Relaxed crystal structures

LaYZnAl3 (R3m), relaxed in r2SCAN:
{"group": "R3m", "cell": {"a": 5.65, "c": 13.634}, "sites": [["La", "3a", 0, 0, 0], ["Y", "3a", 0, 0, 0.2468], ["Zn", "3a", 0, 0, 0.6232], ["Al", "9b", 0.4995, 0.5005, 0.1228]]}

LaY2Mg2 (Cmcm), relaxed in r2SCAN:
{"group": "Cmcm", "cell": {"a": 3.819, "b": 28.332, "c": 5.603}, "sites": [["La", "4c", 0, 0.1496, 0.25], ["Y", "4c", 0, 0.7643, 0.25], ["Y", "4c", 0, 0.9536, 0.25], ["Mg", "4c", 0, 0.3597, 0.25], ["Mg", "4c", 0, 0.5489, 0.25]]}

LaY2Mg2 (I4/mmm), relaxed in r2SCAN:
{"group": "I4/mmm", "cell": {"a": 3.813, "c": 21.027}, "sites": [["La", "2a", 0, 0, 0], ["Y", "4e", 0, 0, 0.1938], ["Mg", "4e", 0, 0, 0.3969]]}

La2Y2Rh3 (I213), relaxed in r2SCAN:
{"group": "I2_13", "cell": {"a": 8.796}, "sites": [["La", "8a", 0.0572, 0.0572, 0.0572], ["Y", "8a", 0.303, 0.303, 0.303], ["Rh", "12b", 0.419, 0, 0.25]]}

La2Y2Rh3 (C2/m), relaxed in r2SCAN:
{"group": "C2/m", "cell": {"a": 14.01, "b": 3.599, "c": 7.629, "beta": 115.97}, "sites": [["La", "4i", 0.676, 0, 0.2599], ["Y", "4i", 0.4227, 0, 0.2488], ["Rh", "2a", 0, 0, 0], ["Rh", "4i", 0.099, 0, 0.4699]]}
